Relaxed structures from a DFT study of randomly placed Al vacancies in IrAl (Pm-3m); 6.1 per 100 lattice sites, or 12% of the Al sites

They can include metastable forms, forms that only their symmetry keeps from distorting, and reference structures, such as a clean host or a free molecule. Many lattices were held, and may come from another functional. Learned potentials proposed many of the starting structures, and made any amorphous part.

A periodic cell (93 Al and 106 Ir atoms), relaxed in PBEsol with the lattice free:
199
Lattice="-0.0122 -11.8414 5.9206 2.9473 -5.9094 -11.8247 14.8058 2.9768 2.9624" pbc="T T T"
Ir 2.964 -5.902 -11.793
Ir 2.97 -8.868 -8.883
Ir 5.915 -8.855 -8.911
Ir 2.989 -5.89 -8.896
Ir 5.933 -5.871 -8.913
Ir 8.868 -5.868 -8.899
Ir 11.813 -5.868 -8.835
Al 7.366 -10.39 -7.499
Al 4.472 -7.367 -7.485
Al 4.512 -10.468 -7.449
Al 7.376 -7.385 -7.424
Al 10.287 -7.371 -7.39
Al 13.285 -7.371 -7.372
Al 4.503 -4.382 -7.398
Al 7.374 -4.412 -7.381
Al 10.26 -4.352 -7.362
Al 13.302 -4.386 -7.372
Al 16.324 -4.354 -7.377
Ir 2.953 -14.792 -5.898
Ir 5.894 -14.725 -5.924
Ir 5.912 -11.89 -5.936
Ir 8.838 -11.9 -5.939
Ir 2.957 -11.842 -5.939
Ir 11.799 -11.82 -5.926
Ir 2.985 -8.868 -5.938
Ir 5.92 -8.889 -5.925
Ir 8.839 -8.896 -5.928
Ir 11.779 -8.87 -5.919
Ir 14.766 -8.869 -5.891
Ir 2.978 -5.907 -5.913
Ir 5.929 -5.918 -5.911
Ir 8.835 -5.902 -5.897
Ir 11.799 -5.881 -5.886
Ir 14.775 -5.896 -5.892
Ir 2.959 -2.975 -5.893
Ir 5.977 -2.944 -5.854
Ir 11.798 -2.922 -5.889
Ir 14.782 -2.919 -5.9
Ir 8.784 -2.931 -5.841
Al 4.408 -16.265 -4.452
Al 7.372 -16.153 -4.496
Al 4.45 -13.315 -4.471
Al 10.309 -13.31 -4.477
Al 7.387 -10.475 -4.478
Al 4.459 -10.395 -4.458
Al 16.315 -7.377 -4.457
Al 16.307 -4.392 -4.461
Al 16.315 -1.468 -4.51
Al 13.269 -13.286 -4.403
Al 10.298 -10.393 -4.406
Al 13.277 -10.394 -4.412
Al 16.353 -10.387 -4.443
Al 4.46 -7.4 -4.44
Al 7.397 -7.388 -4.413
Al 10.306 -7.397 -4.42
Al 13.265 -7.407 -4.412
Al 1.49 -4.448 -4.428
Al 4.511 -4.423 -4.423
Al 10.26 -4.388 -4.406
Al 13.294 -4.369 -4.421
Al 10.267 -1.44 -4.354
Al 13.25 -1.391 -4.416
Ir 8.833 -14.755 -2.974
Ir 5.931 -14.745 -2.97
Ir 2.969 -8.888 -2.965
Ir 5.912 -8.9 -2.957
Ir 8.844 -8.903 -2.953
Ir 11.795 -8.89 -2.95
Ir 14.791 -8.871 -2.962
Ir 2.978 -5.923 -2.957
Ir 5.917 -5.928 -2.958
Ir 14.797 -5.899 -2.962
Ir 2.949 -2.974 -2.96
Ir 5.963 -2.967 -2.975
Ir 8.774 -2.929 -2.982
Ir 2.959 -14.779 -2.947
Ir 11.79 -14.77 -2.916
Ir 14.773 -14.768 -2.923
Ir 5.911 -11.858 -2.945
Ir 2.95 -11.832 -2.949
Ir 8.851 -11.843 -2.94
Ir 11.775 -11.829 -2.922
Ir 14.792 -11.828 -2.942
Ir 8.842 -5.911 -2.945
Ir 11.812 -5.894 -2.943
Ir 11.821 -2.923 -2.941
Ir 14.81 -2.924 -2.944
Al 13.321 -13.276 -1.454
Al 13.261 -10.364 -1.467
Al 16.287 -10.398 -1.483
Al 10.315 -7.43 -1.493
Al 13.294 -7.407 -1.474
Al 16.307 -7.405 -1.5
Al 7.36 -4.443 -1.469
Al 13.306 -4.406 -1.47
Al 16.298 -4.424 -1.478
Al 10.295 -4.331 -1.516
Al 4.447 -1.486 -1.507
Al 7.414 -1.47 -1.483
Al 13.255 -1.443 -1.458
Al 4.45 -13.334 -1.426
Al 7.39 -13.287 -1.445
Al 10.272 -13.281 -1.427
Al 1.504 -10.353 -1.402
Al 4.477 -10.399 -1.433
Al 7.415 -10.369 -1.442
Al 1.53 -7.39 -1.423
Al 4.45 -7.412 -1.404
Al 7.359 -7.386 -1.426
Al 1.524 -4.451 -1.415
Al 4.457 -4.399 -1.42
Al 1.483 -1.463 -1.382
Ir 2.96 -11.849 0.036
Ir 8.868 -11.807 0.032
Ir 11.772 -11.807 0.005
Ir 14.793 -11.818 0.015
Ir 2.971 -8.902 0.027
Ir 5.922 -8.889 0.036
Ir 8.889 -8.887 -0.003
Ir 11.81 -8.891 -0.001
Ir 14.806 -8.863 -0.005
Ir 3.012 -5.918 0.045
Ir 8.889 -5.907 0.004
Ir 11.821 -5.908 -0.005
Ir 14.81 -5.913 -0.005
Ir 2.967 -2.937 0.029
Ir 5.918 -2.933 0.033
Ir 8.882 -2.944 0.015
Ir 11.826 -2.946 0.012
Ir 14.815 -2.942 0.019
Ir 2.971 0.019 0.008
Ir 5.91 0.021 -0.006
Ir 8.921 0.038 -0.041
Ir 11.809 0.039 -0.004
Ir 14.83 0.008 0.009
Ir 5.937 -11.84 0.073
Ir 5.876 -5.911 0.053
Al 7.429 -1.424 1.441
Al 10.344 -1.435 1.437
Al 10.353 1.546 1.433
Al 1.471 -13.278 1.493
Al 4.481 -13.318 1.51
Al 13.288 -10.369 1.52
Al 4.408 -10.291 1.549
Al 16.285 -10.345 1.498
Al 1.502 -7.441 1.486
Al 7.412 -7.431 1.515
Al 10.34 -7.418 1.498
Al 13.284 -7.431 1.487
Al 1.53 -4.419 1.479
Al 7.36 -4.435 1.477
Al 10.332 -4.429 1.5
Al 13.316 -4.43 1.482
Al 4.407 -1.489 1.469
Al 13.3 -1.413 1.477
Al 13.328 1.516 1.466
Al 7.444 -10.416 1.565
Al 10.31 -10.342 1.553
Ir 3.012 -5.963 2.844
Ir 2.911 -8.86 2.931
Ir 5.851 -5.966 2.855
Ir 0.008 -5.943 2.939
Ir 14.799 -5.914 2.946
Ir 5.918 -2.939 2.934
Ir 2.936 -11.853 2.959
Ir 5.924 -11.842 2.976
Ir 11.776 -11.803 3.035
Ir 14.81 -11.839 2.986
Ir 11.829 -8.857 3.001
Ir 14.807 -8.868 2.967
Ir 5.933 -8.831 2.951
Ir 8.882 -8.849 3.019
Ir 8.872 -5.91 2.96
Ir 11.838 -5.903 2.968
Ir 8.862 -2.933 2.976
Ir 11.829 -2.936 2.977
Ir 14.789 -2.948 2.962
Ir 11.821 0.026 2.994
Ir 14.795 0.012 2.978
Ir 8.924 -11.831 3.1
Al 1.51 -10.29 4.423
Al 4.42 -10.333 4.413
Al 7.378 -10.268 4.445
Al 4.4 -7.42 4.365
Al 10.322 -7.411 4.45
Al 7.295 -4.564 4.394
Al 10.332 -4.442 4.445
Al 13.278 -10.338 4.464
Al 13.391 -7.382 4.471
Al 13.342 -4.448 4.455
Al 13.344 -1.467 4.466
Ir 14.832 -8.868 5.921
Ir 5.899 -8.816 5.888
Ir 8.881 -8.84 5.897
Ir 11.84 -8.835 5.92
Ir 11.835 -5.909 5.917
Ir 14.838 -5.922 5.909
Al 7.404 -10.324 7.339
Al 13.354 -7.412 7.456

A periodic cell (93 Al and 106 Ir atoms), relaxed in PBEsol with the lattice free:
199
Lattice="-2.9604 11.8288 5.9263 2.9527 -5.9124 11.8446 14.7842 2.9556 -0.0055" pbc="T T T"
Al 7.436 1.49 1.447
Al 1.467 1.576 1.421
Al 10.362 4.401 1.433
Al 13.309 4.461 1.434
Al 4.418 1.492 1.467
Al 7.399 4.418 1.452
Ir 8.893 2.951 2.944
Ir 11.82 2.966 2.932
Ir 14.779 2.97 2.931
Ir 0.007 5.88 2.949
Ir 2.957 5.889 2.939
Ir 5.92 5.903 2.946
Ir 8.878 5.922 2.927
Ir 11.802 5.947 2.936
Ir 2.944 -0.008 2.969
Ir 5.909 0.01 2.953
Ir 2.948 2.949 2.973
Ir -0.011 2.964 2.966
Ir 5.918 2.953 2.966
Al 7.415 1.486 4.445
Al 10.358 1.452 4.43
Al 1.475 4.426 4.406
Al 4.434 4.437 4.434
Al 7.438 4.441 4.439
Al 13.268 4.451 4.433
Al -1.464 7.37 4.409
Al 1.478 7.37 4.416
Al 4.418 7.418 4.363
Al 7.398 7.4 4.433
Al 13.29 7.395 4.442
Al 7.394 10.34 4.42
Al 10.32 10.353 4.446
Al 1.45 -1.488 4.465
Al 4.476 -1.495 4.491
Al 1.443 1.476 4.466
Al 4.431 1.474 4.462
Al 13.279 1.454 4.471
Al 10.372 4.423 4.456
Al 10.329 7.42 4.463
Ir 2.952 -0.008 5.935
Ir 5.936 0.026 5.931
Ir 8.848 0.018 5.942
Ir 11.85 0.005 5.942
Ir 14.737 0.021 5.912
Ir 11.824 2.949 5.94
Ir 2.959 2.955 5.947
Ir 5.914 2.975 5.933
Ir 8.874 2.959 5.941
Ir 14.757 2.973 5.921
Ir 2.962 5.909 5.925
Ir 5.909 5.924 5.914
Ir 8.882 5.925 5.923
Ir 11.813 5.934 5.933
Ir 0.001 8.85 5.938
Ir 2.953 8.864 5.922
Ir 5.911 8.859 5.929
Ir 8.863 8.862 5.946
Ir 11.813 8.879 5.923
Ir -0.005 11.81 5.933
Ir 2.936 11.819 5.924
Ir 5.907 11.828 5.913
Ir 8.859 11.834 5.929
Ir 11.833 11.827 5.897
Ir -0.011 2.979 5.97
Ir 0.002 5.903 5.96
Al 1.397 -1.492 7.429
Al 4.504 -1.481 7.423
Al 10.303 -1.471 7.412
Al 10.367 1.435 7.429
Al 7.405 4.462 7.439
Al 1.494 7.37 7.449
Al 4.453 7.392 7.416
Al -1.503 10.332 7.42
Al 1.469 10.34 7.414
Al 13.277 10.329 7.438
Al 4.454 10.361 7.402
Al 7.406 10.389 7.425
Al 10.295 13.305 7.393
Al 4.459 1.427 7.484
Al 1.48 1.472 7.465
Al 7.399 1.488 7.47
Al 1.484 4.437 7.453
Al 4.441 4.432 7.467
Al 13.294 4.382 7.456
Al 10.344 4.467 7.453
Al 7.478 7.38 7.49
Al 13.196 7.395 7.48
Al 10.32 10.313 7.456
Ir 6.079 -2.885 8.822
Ir 8.761 -2.929 8.811
Ir 2.957 -2.943 8.856
Ir 2.952 -0.055 8.887
Ir 5.99 -0.033 8.896
Ir 8.805 -0.024 8.899
Ir 11.824 -0.008 8.896
Ir 14.76 0.039 8.899
Ir 11.785 2.935 8.873
Ir 14.782 2.943 8.9
Ir 0.003 2.986 8.927
Ir 2.974 2.963 8.913
Ir 5.903 2.993 8.911
Ir 8.866 2.986 8.907
Ir 0.004 5.921 8.942
Ir 2.985 5.923 8.905
Ir 5.895 5.925 8.899
Ir 8.899 5.901 8.92
Ir 11.767 5.907 8.892
Ir 0.013 8.855 8.922
Ir 2.974 8.884 8.892
Ir 5.914 8.875 8.892
Ir 8.882 8.878 8.931
Ir 11.767 8.888 8.913
Ir 5.922 11.843 8.872
Ir 8.867 11.848 8.882
Ir 11.799 11.842 8.874
Al 4.514 -4.392 10.269
Al 4.498 -1.517 10.338
Al 10.281 -1.523 10.301
Al 13.303 -1.473 10.348
Al 10.296 1.481 10.332
Al 13.285 1.523 10.331
Al 13.225 4.433 10.333
Al 16.252 -1.398 10.352
Al 1.522 1.417 10.387
Al 4.469 1.448 10.35
Al 7.371 1.494 10.435
Al 1.584 4.467 10.435
Al 7.366 4.483 10.4
Al 4.458 7.378 10.428
Al 10.319 7.389 10.354
Al 13.232 7.374 10.397
Al 7.455 10.348 10.406
Al 4.475 10.383 10.394
Al 13.2 10.353 10.384
Al 7.363 7.347 10.483
Al 1.575 7.375 10.48
Ir 8.863 -2.972 11.842
Ir 11.827 -2.977 11.812
Ir 14.789 -2.962 11.818
Ir 2.961 -2.929 11.795
Ir 5.933 -2.942 11.836
Ir 2.985 -0.079 11.809
Ir 5.929 -0.062 11.834
Ir 8.862 -0.039 11.836
Ir 11.802 -0.012 11.825
Ir 14.759 0.037 11.83
Ir 3.026 2.968 11.839
Ir 5.829 3.011 11.836
Ir 8.91 3.023 11.825
Ir 11.741 2.994 11.812
Ir 14.786 2.962 11.821
Ir 11.749 5.855 11.836
Ir 14.79 5.921 11.826
Ir 5.769 5.846 11.9
Ir -0.016 5.93 11.861
Ir 3.087 5.885 11.92
Ir 8.924 5.851 11.863
Ir 0.005 8.871 11.854
Ir 3.036 8.919 11.878
Ir 5.876 8.912 11.87
Ir 8.887 8.882 11.873
Ir 11.769 8.894 11.854
Al 7.374 1.536 13.236
Al 7.354 -1.487 13.281
Al 4.442 1.399 13.256
Al 1.534 1.475 13.257
Al 10.308 1.514 13.277
Al 13.255 1.528 13.256
Al 16.301 1.477 13.25
Al 1.541 4.44 13.304
Al 7.373 4.441 13.301
Al 13.258 4.419 13.266
Al 10.332 7.346 13.312
Al 1.597 7.43 13.35
Al 7.316 7.366 13.276
Al 13.243 7.369 13.264
Al 10.349 10.426 13.32
Al 13.27 10.381 13.327
Ir 2.978 2.935 14.786
Ir 5.873 2.955 14.77
Ir 8.874 2.971 14.787
Ir 11.803 2.968 14.785
Ir 14.774 2.963 14.774
Ir -0.014 5.917 14.782
Ir 3.007 5.894 14.778
Ir 5.842 5.888 14.758
Ir 8.878 5.9 14.779
Ir 11.806 5.889 14.785
Ir 14.783 5.902 14.766
Ir 8.882 8.858 14.786
Ir 11.815 8.865 14.797
Al 1.506 4.449 16.229
Al 4.428 4.431 16.237
Al 7.37 4.472 16.241
Al 7.32 7.39 16.17
Al 13.286 7.377 16.247
Al 4.42 7.436 16.254
Al 10.337 7.375 16.308
Ir 0.012 5.909 17.737

A periodic cell (93 Al and 106 Ir atoms), relaxed in PBEsol with the lattice free:
199
Lattice="-0.0233 -5.9254 11.8233 -8.8806 8.8794 5.9249 -11.8409 -8.8965 -2.9368" pbc="T T T"
Al -10.398 -7.432 -1.48
Al -13.388 -7.459 -1.396
Ir -5.856 -2.896 -0.136
Ir -11.897 -8.901 0.049
Ir -8.861 -5.956 -0.006
Ir -11.906 -5.943 0.003
Ir -8.867 -2.975 -0.01
Ir -14.785 -5.984 0.07
Al -10.431 -7.391 1.44
Al -13.334 -4.507 1.441
Al -10.332 -4.488 1.426
Al -7.306 -4.4 1.418
Al -4.46 -4.388 1.382
Al -7.305 -1.511 1.424
Al -16.284 -4.512 1.479
Al -13.343 -1.485 1.509
Al -10.35 -1.531 1.461
Al -4.41 -1.46 1.521
Al -1.553 -1.449 1.52
Al -4.408 1.402 1.572
Ir -11.852 -11.835 2.94
Ir -11.851 -8.896 2.919
Ir -14.818 -5.957 2.929
Ir -8.88 2.937 2.949
Ir -8.86 -8.877 2.962
Ir -11.848 -5.942 2.955
Ir -8.85 -5.944 2.958
Ir -5.891 -5.936 2.968
Ir -17.783 -2.973 2.967
Ir -14.822 -2.976 2.976
Ir -11.851 -2.995 2.966
Ir -8.863 -2.998 2.961
Ir -5.884 -2.985 2.987
Ir -2.991 -2.955 2.998
Ir -8.87 -0.054 2.967
Ir -17.798 0.023 2.971
Ir -14.798 0 2.982
Ir -11.821 -0.033 2.963
Ir -5.893 -0.044 3.026
Ir -5.916 2.943 2.974
Ir -2.97 -0.03 3.199
Al -13.374 -7.481 4.317
Al -13.362 -10.364 4.352
Al -10.404 -10.349 4.432
Al -10.396 -7.44 4.418
Al -16.29 -4.502 4.41
Al -13.358 -4.515 4.405
Al -10.365 -4.501 4.423
Al -13.335 -1.496 4.431
Al -10.345 -1.527 4.431
Al -16.334 -1.411 4.415
Al -13.316 1.529 4.421
Al -10.357 1.49 4.419
Al -7.375 1.479 4.409
Al -10.412 4.47 4.387
Al -7.452 4.473 4.397
Al -7.382 -7.396 4.479
Al -7.365 -4.465 4.462
Al -4.42 -4.447 4.514
Al -7.322 -1.543 4.46
Al -19.298 -1.443 4.465
Ir -2.974 -0.024 5.678
Ir -11.869 -11.828 5.921
Ir -14.816 -8.891 5.928
Ir -11.88 -8.894 5.937
Ir -14.819 -5.967 5.935
Ir -11.868 -5.955 5.937
Ir -8.889 -5.95 5.948
Ir -17.763 -2.981 5.912
Ir -14.819 -2.992 5.91
Ir -11.856 -2.998 5.918
Ir -8.888 -2.999 5.933
Ir -5.888 -3.005 5.947
Ir -2.993 -2.941 5.883
Ir -17.76 0.007 5.937
Ir -14.798 -0.013 5.898
Ir -11.837 -0.026 5.898
Ir -8.893 -0.02 5.901
Ir -5.92 -0.008 5.879
Ir -14.779 2.941 5.878
Ir -11.843 2.968 5.905
Ir -8.899 2.968 5.91
Ir -5.945 2.959 5.894
Ir -8.905 5.937 5.907
Ir -11.879 5.966 5.852
Ir -8.903 -8.881 5.956
Ir -5.913 -5.962 5.951
Al -4.417 -1.478 7.294
Al -4.41 1.423 7.259
Al -16.246 1.501 7.335
Al -16.284 -7.442 7.446
Al -13.343 -7.441 7.429
Al -16.3 -4.46 7.405
Al -13.342 -4.458 7.405
Al -10.348 -4.487 7.431
Al -1.568 -4.43 7.379
Al -19.284 -1.472 7.379
Al -16.289 -1.469 7.387
Al -13.346 -1.47 7.382
Al -10.358 -1.498 7.396
Al -7.353 -1.485 7.373
Al -13.328 1.492 7.377
Al -10.385 1.503 7.375
Al -7.384 1.456 7.36
Al -7.433 4.445 7.387
Al -10.446 4.52 7.381
Al -10.38 -10.45 7.477
Al -13.355 -10.417 7.451
Al -10.393 -7.45 7.452
Al -7.359 -7.435 7.547
Al -4.435 -7.399 7.479
Al -7.293 -4.485 7.451
Ir -3.013 -5.896 8.817
Ir -2.998 -2.926 8.846
Ir -11.914 -11.891 8.902
Ir -8.923 -11.891 8.915
Ir -14.816 -8.908 8.928
Ir -11.889 -8.909 8.916
Ir -8.916 -8.888 8.926
Ir -17.78 -5.928 8.895
Ir -14.817 -5.914 8.913
Ir -11.88 -5.918 8.913
Ir -8.9 -5.937 8.909
Ir -5.892 -5.945 8.941
Ir -17.769 -2.963 8.869
Ir -14.806 -2.952 8.894
Ir -11.849 -2.953 8.88
Ir -8.883 -2.962 8.878
Ir -5.908 -2.939 8.893
Ir -14.793 -0.004 8.902
Ir -11.837 -0.006 8.867
Ir -8.897 -0.006 8.86
Ir -5.915 0.012 8.889
Ir -11.856 2.949 8.881
Ir -8.912 2.941 8.864
Ir -5.932 2.939 8.871
Ir -8.907 5.918 8.872
Ir -5.888 -8.841 9.053
Al -7.418 -10.406 10.349
Al -4.415 -4.463 10.313
Al -1.487 -4.443 10.317
Al -10.455 -10.431 10.374
Al -13.347 -7.459 10.387
Al -16.32 -7.397 10.408
Al -10.351 -7.426 10.377
Al -7.39 -4.487 10.378
Al -19.299 -4.416 10.411
Al -16.321 -4.425 10.398
Al -13.317 -4.406 10.408
Al -10.355 -4.441 10.393
Al -16.322 -1.491 10.406
Al -10.359 -1.478 10.439
Al -7.413 -1.485 10.383
Al -4.439 -1.497 10.373
Al -13.288 -1.448 10.435
Al -13.277 1.449 10.439
Al -7.457 1.451 10.397
Al -7.45 4.428 10.355
Al -10.397 4.479 10.378
Al -10.399 1.484 10.46
Ir -11.889 -8.904 11.843
Ir -8.89 -5.96 11.844
Ir -5.895 -5.953 11.79
Ir -3.005 -5.937 11.803
Ir -0.066 -5.919 11.799
Ir -8.91 2.973 11.846
Ir -14.823 -8.885 11.862
Ir -17.79 -5.899 11.856
Ir -14.817 -5.897 11.852
Ir -11.87 -5.932 11.852
Ir -17.791 -2.958 11.865
Ir -11.844 -2.955 11.873
Ir -8.878 -2.982 11.857
Ir -5.916 -2.964 11.857
Ir -2.978 -2.982 11.852
Ir -14.82 -2.946 11.866
Ir -14.826 -0.022 11.882
Ir -11.813 -0.027 11.929
Ir -8.915 -0.013 11.879
Ir -5.925 -0.006 11.871
Ir -11.858 2.95 11.887
Al -16.323 -7.393 13.325
Al -7.346 -4.527 13.313
Al -10.36 -4.425 13.317
Al -7.445 -1.505 13.338
Al -7.487 1.497 13.337
Al -16.344 -4.419 13.401
Al -13.341 -4.416 13.355
Al -16.275 -1.465 13.438
Al -4.376 -1.544 13.362
Al -13.359 -1.465 13.47
Ir -11.821 -0.008 14.746
Ir -8.949 0.002 14.738
Ir -14.829 -2.994 14.846
Ir -11.84 -2.963 14.787
Ir -5.939 0.002 14.789
Ir -8.909 2.999 14.769
Al -10.449 1.518 16.166
Al -7.472 1.541 16.241
